Relaxed structures: Fm-3m Cu(111) on Cmcm YSi(010)

6 cells of Cu(111) on 2 of YSi(010), with [1-21] along [100]; the film is strained by +1.4% and −2.2% in the plane and +0.3% along its normal. The learned potential PET-MAD placed the film on the substrate, for up to three pairs of terminations. DFT then relaxed up to 6 Å on each side of the interface, with the rest of the substrate held and the rest of the film rigid, and the same atoms of each slab alone.

The interface (Cu36Si12Y12), relaxed in r2SCAN+rVV10:
60
Lattice="0 4.2762 0 -7.6737 0 0 0 0 40.32" pbc="T T F"
Y -4.804 0.006 7.205
Y -0.968 0.006 7.205
Si -6.722 2.142 7.807
Si -2.885 2.142 7.807
Si -4.801 2.14 9.384
Si -0.965 2.14 9.384
Y -6.717 0 10.092
Y -2.881 0 10.092
Y -4.796 2.138 12.386
Y -0.959 2.138 12.386
Si -6.715 0 13.066
Si -2.878 0 13.066
Si -4.796 0 14.662
Si -0.959 0 14.662
Y -6.715 2.138 15.342
Y -2.878 2.138 15.342
Y -4.809 4.264 17.647
Y -0.947 4.264 17.647
Si -6.715 2.123 18.346
Si -2.878 2.125 18.271
Si -4.775 2.119 19.898
Si -0.98 2.119 19.897
Y -2.878 4.252 20.543
Y -6.715 4.26 20.625
Cu -4.202 2.069 22.328
Cu -1.548 2.069 22.327
Cu -6.712 2.103 22.799
Cu -5.368 4.222 23.091
Cu -0.382 4.222 23.092
Cu -2.875 4.129 23.167
Cu -2.875 1.816 24.658
Cu -5.401 1.778 24.867
Cu -0.349 1.779 24.867
Cu -6.711 3.88 25.077
Cu -4.153 3.891 25.152
Cu -1.597 3.891 25.153
Cu -6.711 1.191 27.002
Cu -4.14 1.207 26.997
Cu -1.609 1.207 26.997
Cu -5.443 3.308 27.102
Cu -2.875 3.306 27.114
Cu -0.306 3.308 27.102
Cu -5.433 0.513 29.119
Cu -2.875 0.513 29.119
Cu -0.317 0.513 29.119
Cu -6.712 2.651 29.119
Cu -4.154 2.651 29.119
Cu -1.596 2.651 29.119
Cu -5.436 1.956 31.156
Cu -2.879 1.956 31.156
Cu -0.321 1.956 31.156
Cu -6.715 4.095 31.156
Cu -4.157 4.095 31.156
Cu -1.6 4.095 31.156
Cu -6.715 1.271 33.188
Cu -4.157 1.271 33.188
Cu -1.599 1.271 33.188
Cu -5.436 3.409 33.188
Cu -2.878 3.409 33.188
Cu -0.32 3.409 33.188

The strained slab of Fm-3m Cu(111) alone (Cu36), relaxed in r2SCAN+rVV10:
36
Lattice="0 4.2762 0 -7.6737 0 0 0 0 24" pbc="T T F"
Cu -5.431 0.288 6.881
Cu -2.873 0.288 6.881
Cu -0.315 0.288 6.881
Cu -6.71 2.426 6.881
Cu -4.152 2.426 6.881
Cu -1.594 2.426 6.881
Cu -5.432 1.769 8.916
Cu -2.874 1.769 8.916
Cu -0.316 1.769 8.916
Cu -6.71 3.907 8.916
Cu -4.153 3.907 8.916
Cu -1.595 3.907 8.916
Cu -6.71 1.136 10.97
Cu -4.153 1.136 10.97
Cu -1.595 1.136 10.97
Cu -5.432 3.274 10.97
Cu -2.874 3.274 10.97
Cu -0.316 3.274 10.97
Cu -5.432 0.438 13.019
Cu -2.874 0.438 13.019
Cu -0.316 0.438 13.019
Cu -6.711 2.576 13.019
Cu -4.153 2.576 13.019
Cu -1.595 2.576 13.019
Cu -5.436 1.881 15.056
Cu -2.878 1.881 15.056
Cu -0.32 1.881 15.056
Cu -6.714 4.019 15.056
Cu -4.157 4.019 15.056
Cu -1.599 4.019 15.056
Cu -6.713 1.195 17.088
Cu -4.156 1.195 17.088
Cu -1.598 1.195 17.088
Cu -5.435 3.333 17.088
Cu -2.877 3.333 17.088
Cu -0.319 3.333 17.088
